Relaxed structures from a DFT study of an O vacancy in amorphous InGaZnO4

They can include metastable forms and reference structures, such as a clean host or a free molecule. Learned potentials proposed many of the starting structures, and made any amorphous part.

A periodic cell (Ga24In24O95Zn24), relaxed in r2SCAN:
167
Lattice="12.9229 0 0 0 12.9229 0 0 0 12.9229" pbc="T T T"
O 6.016 0.745 0.13
Ga 6.999 5.06 0.116
O 1.681 6.978 0.144
Ga 12.821 10.635 0.121
O 0.008 1.616 0.163
Ga 11.117 2.066 0.261
O 8.733 8.276 0.411
In 3.954 0.483 0.587
O 11.393 9.707 0.705
O 6.338 10.416 0.739
O 10.715 0.31 0.899
O 8.798 5.45 0.861
In 6.715 8.406 0.923
Ga 3.819 4.154 1.225
O 1.913 3.515 1.334
O 5.859 4.261 1.345
O 4.729 7.965 1.275
O 3.411 10.67 1.411
O 0.493 11.574 1.541
Ga 0.318 0.465 1.565
O 8.039 12.486 1.697
Ga 9.073 7.069 1.786
O 2.2 0.718 1.878
Zn 6.694 0.853 1.946
O 11.191 3.035 1.964
In 0.038 4.282 1.969
Ga 1.857 6.809 1.973
Ga 5.168 10.946 2
O 3.322 5.745 2.238
In 9.022 3.649 2.291
O 4.938 12.714 2.411
Ga 9.686 12.746 2.356
Zn 2.259 11.697 2.523
Zn 11.07 9.458 2.606
O 7.407 7.277 2.673
O 10.518 7.572 2.712
O 0.41 6.149 2.91
O 2.332 8.364 2.854
Ga 4.16 8.352 2.949
O 4.148 3.279 2.977
Ga 6.179 3.517 3.044
O 10.447 11.314 3.235
O 12.604 0.642 3.288
In 2.281 2.316 3.406
O 5.115 9.859 3.455
O 9.648 1.181 3.634
O 6.466 1.746 3.661
O 0.454 3.303 3.836
O 10.049 4.666 3.935
Zn 4.088 5.188 3.923
In 11.44 2.258 3.955
Zn 11.074 6.343 4.075
O 12.385 9.677 4.101
O 6.044 4.925 4.218
Ga 6.571 6.682 4.223
Zn 1.399 9.363 4.221
Zn 4.975 0.6 4.277
O 1.682 11.287 4.253
O 4.791 7.335 4.356
In 12.447 11.833 4.421
O 3.17 1.04 4.733
O 8.056 9.819 4.732
Zn 8.085 1.326 4.778
Zn 1.08 6.384 4.829
Zn 9.259 11.294 4.808
Zn 6.12 10.252 5.025
O 2.871 5.592 5.366
O 12.341 5.754 5.565
O 10.378 7.747 5.56
O 1.714 8.059 5.642
O 5.051 12.073 5.573
Zn 9.493 4.046 5.655
O 7.287 7.217 5.818
Ga 8.676 8.442 5.769
Zn 11.516 9.293 5.763
O 8.033 2.847 5.931
Zn 0.052 3.943 5.883
Zn 3.576 7.432 5.887
In 2.733 12.305 5.888
O 8.141 12.575 5.871
O 11.293 2.809 5.953
O 10.917 11.534 5.992
O 1.842 3.148 6.259
O 0.596 12.845 6.258
Ga 2.949 4.488 6.844
Zn 11.056 6.335 6.897
O 5.927 9.912 6.915
O 2.541 10.548 6.898
Zn 6.441 12.084 6.927
Zn 1.303 9.144 7.212
O 4.623 3.918 7.364
O 9.852 4.881 7.406
O 12.37 9.648 7.435
In 1.008 1.672 7.501
Ga 7.729 2.292 7.625
O 8.671 8.897 7.569
In 9.348 12.404 7.613
O 4.182 7.852 7.682
Zn 4.161 10.006 7.652
In 12.407 11.755 7.729
In 6.583 8.122 7.772
O 6.297 1.117 7.868
O 2.879 0.797 7.966
In 10.974 2.782 8.124
O 12.908 3.536 8.109
O 9.307 1.479 8.212
O 2.233 5.552 8.187
In 4.486 2.1 8.397
O 12.175 0.914 8.504
O 11.273 7.273 8.497
Zn 5.927 4.74 8.687
In 10.404 9.194 8.741
O 7.562 11.801 8.655
O 7.594 3.667 8.839
O 7.073 6.313 8.797
O 10.57 11.313 8.844
Ga 2.937 7.123 8.871
Ga 8.919 5.013 9.019
O 1.481 8.322 9.04
Zn 0.863 4.625 9.36
O 4.054 10.921 9.359
O 0.897 11.731 9.416
Ga 12.707 7.581 9.544
Ga 6.467 -0.001 9.734
O 6.346 8.87 9.817
O 10.229 3.768 9.871
In 2.901 12.63 9.923
O 4.868 3.631 10.017
O 4.789 0.836 10.1
Zn 8.095 10.627 10.237
Zn 0.715 10.064 10.29
O 3.78 6.542 10.375
O 9.07 8.924 10.448
O 11.954 9.052 10.42
In 12.64 0.399 10.511
O 0.316 6.135 10.456
Ga 5.18 10.105 10.538
O 9.074 5.961 10.619
O 1.571 1.233 10.711
O 7.418 1.188 10.739
In 7.552 7.358 10.66
In 8.917 2.499 10.846
O 1.977 4.005 10.79
Ga 3.627 4.726 10.814
O 6.374 11.446 10.99
O 10.722 1.119 11.287
In 5.735 2.315 11.609
O 4.096 9.211 11.743
O 7.236 3.768 11.783
O 12.052 11.721 11.75
O 8.971 11.349 11.9
O 3.228 12.139 12.002
In 10.342 5.131 12.093
In 10.388 8.795 12.083
O 1.297 9.867 12.139
Ga 10.37 12.399 12.144
In 1.729 2.638 12.295
Ga 0.168 6.271 12.28
O 6.451 6.765 12.368
O 11.338 6.945 12.404
In 3.92 7.196 12.432
O 4.023 5.128 12.554
Ga 2.985 10.417 12.58
O 9.784 3.194 12.67
O 3.855 2.464 12.782
Zn 7.28 11.948 12.801
O 12.472 4.61 12.852

A periodic cell (Ga24In24O95Zn24), relaxed in HSE06:
167
Lattice="12.9229 0 0 0 12.9229 0 0 0 12.9229" pbc="T T T"
O 6.037 0.763 0.121
Ga 7.008 5.05 0.129
Ga 12.825 10.648 0.088
O 12.921 1.677 0.233
O 1.67 6.987 0.153
Ga 11.114 2.094 0.318
O 8.742 8.289 0.442
In 3.985 0.491 0.569
O 11.411 9.716 0.685
O 6.339 10.383 0.74
O 10.66 0.341 0.877
O 8.802 5.462 0.889
In 6.716 8.379 0.904
Ga 3.826 4.166 1.229
O 1.926 3.527 1.321
O 4.735 7.94 1.255
O 5.858 4.258 1.351
O 3.414 10.637 1.408
O 0.519 11.594 1.49
Ga 0.352 0.475 1.564
O 8.029 12.459 1.718
Ga 9.062 7.087 1.818
O 2.223 0.73 1.87
Zn 6.705 0.847 1.936
O 11.159 3.066 2.017
In 0.052 4.266 1.981
Ga 1.859 6.797 1.978
Ga 5.168 10.924 1.99
O 3.328 5.747 2.241
Ga 9.682 12.736 2.348
In 9.005 3.689 2.366
O 4.936 12.695 2.381
Zn 2.269 11.696 2.493
Zn 11.076 9.461 2.586
O 7.396 7.285 2.681
O 10.525 7.583 2.709
O 2.346 8.35 2.845
O 0.432 6.122 2.916
Ga 4.172 8.333 2.93
O 4.143 3.286 2.984
Ga 6.177 3.519 3.052
O 10.442 11.305 3.215
O 12.59 0.602 3.269
In 2.304 2.312 3.4
O 5.119 9.842 3.444
O 9.66 1.146 3.648
O 6.458 1.741 3.647
O 0.464 3.25 3.809
Zn 4.091 5.196 3.93
In 11.454 2.204 3.954
O 9.958 4.765 3.962
Zn 11.056 6.375 4.099
O 12.392 9.674 4.085
O 6.046 4.93 4.217
Ga 6.572 6.685 4.236
Zn 1.399 9.35 4.196
O 1.68 11.281 4.221
Zn 4.97 0.586 4.254
O 4.793 7.334 4.352
In 12.452 11.808 4.399
O 3.165 1.025 4.725
Zn 8.088 1.325 4.774
Zn 1.085 6.388 4.838
O 8.059 9.823 4.757
Zn 9.264 11.297 4.798
Zn 6.118 10.242 5.024
O 2.877 5.592 5.38
O 12.346 5.757 5.564
O 10.377 7.78 5.575
O 1.72 8.066 5.631
O 5.048 12.065 5.556
Zn 9.457 4.07 5.662
O 7.279 7.235 5.826
Ga 8.67 8.447 5.792
Zn 11.508 9.335 5.758
In 2.725 12.276 5.84
O 8.024 2.84 5.925
O 11.289 2.81 5.92
Zn 0.037 3.94 5.878
Zn 3.579 7.435 5.889
O 8.145 12.566 5.877
O 10.947 11.509 5.957
O 1.829 3.155 6.248
O 0.615 12.841 6.25
Ga 2.935 4.484 6.85
Zn 11.06 6.356 6.897
O 5.907 9.909 6.919
O 2.547 10.558 6.885
Zn 6.425 12.114 6.921
Zn 1.31 9.143 7.205
O 4.596 3.912 7.388
O 9.859 4.906 7.389
O 12.388 9.662 7.427
In 1.025 1.664 7.475
Ga 7.724 2.291 7.62
O 8.672 8.903 7.59
In 9.311 12.382 7.624
O 4.149 7.864 7.696
Zn 4.149 10.014 7.679
In 12.413 11.754 7.707
In 6.58 8.156 7.789
O 6.287 1.128 7.863
O 2.87 0.85 8.034
In 10.989 2.722 8.083
O 12.91 3.499 8.11
O 9.307 1.457 8.15
O 2.219 5.543 8.192
In 4.498 2.11 8.426
O 12.194 0.896 8.481
O 11.287 7.294 8.495
Zn 5.922 4.757 8.675
O 7.536 11.803 8.665
O 7.587 3.699 8.787
O 6.992 6.367 8.81
In 10.409 9.192 8.753
O 10.569 11.303 8.795
Ga 2.918 7.114 8.875
Ga 8.98 4.944 9.019
O 1.467 8.313 9.04
Zn 0.856 4.608 9.368
O 4.04 10.927 9.385
O 0.897 11.74 9.405
Ga 12.702 7.578 9.563
Ga 6.472 0 9.76
O 10.228 3.686 9.8
O 6.394 8.92 9.849
In 2.901 12.645 9.945
O 4.879 3.642 10.036
O 4.801 0.842 10.111
Zn 8.047 10.577 10.241
Zn 0.73 10.055 10.256
O 3.734 6.535 10.391
O 11.956 9.06 10.418
In 12.63 0.386 10.484
O 0.31 6.127 10.467
O 9.083 8.895 10.458
O 9.083 5.909 10.602
In 7.566 7.326 10.634
Ga 5.175 10.115 10.556
O 7.427 1.228 10.701
O 1.549 1.177 10.804
O 1.983 3.967 10.79
Ga 3.621 4.717 10.827
In 8.958 2.482 10.874
O 6.364 11.458 11.01
O 10.727 1.112 11.262
In 5.757 2.325 11.609
O 4.09 9.204 11.743
O 12.042 11.742 11.746
O 7.264 3.749 11.814
O 8.976 11.349 11.88
O 3.273 12.134 12.011
In 10.376 8.813 12.095
O 1.306 9.893 12.112
Ga 10.361 12.416 12.127
In 10.314 5.184 12.168
In 1.745 2.625 12.313
Ga 0.155 6.283 12.29
O 6.507 6.75 12.359
O 11.333 6.973 12.379
In 3.869 7.201 12.432
O 9.838 3.222 12.639
O 4.016 5.142 12.559
Ga 2.989 10.419 12.577
O 3.868 2.463 12.778
Zn 7.297 11.912 12.821
O 12.439 4.661 12.912
